Relaxed crystal structures

Cs2BaCdSb2 (Pmc21), relaxed in r2SCAN+rVV10:
{"group": "Pmc2_1", "cell": {"a": 5.187, "b": 10.556, "c": 8.543}, "sites": [["Cs", "2a", 0, 0.1594, 0], ["Cs", "2b", 0.5, 0.0746, 0.313], ["Ba", "2a", 0, 0.4581, 0.321], ["Cd", "2b", 0.5, 0.3339, 0.6702], ["Sb", "2a", 0, 0.2055, 0.5837], ["Sb", "2b", 0.5, 0.399, 0.0339]]}

KCaSb (F-43m), relaxed in r2SCAN+rVV10:
{"group": "F-43m", "cell": {"a": 7.731}, "sites": [["K", "4b", 0.5, 0.5, 0.5], ["Ca", "4a", 0, 0, 0], ["Sb", "4c", 0.25, 0.25, 0.25]]}

NaSrSb (F-43m), relaxed in r2SCAN+rVV10:
{"group": "F-43m", "cell": {"a": 7.601}, "sites": [["Na", "4b", 0.5, 0.5, 0.5], ["Sr", "4a", 0, 0, 0], ["Sb", "4c", 0.25, 0.25, 0.25]]}

LiCaSb (F-43m), relaxed in r2SCAN+rVV10:
{"group": "F-43m", "cell": {"a": 7.077}, "sites": [["Li", "4b", 0.5, 0.5, 0.5], ["Ca", "4a", 0, 0, 0], ["Sb", "4c", 0.25, 0.25, 0.25]]}
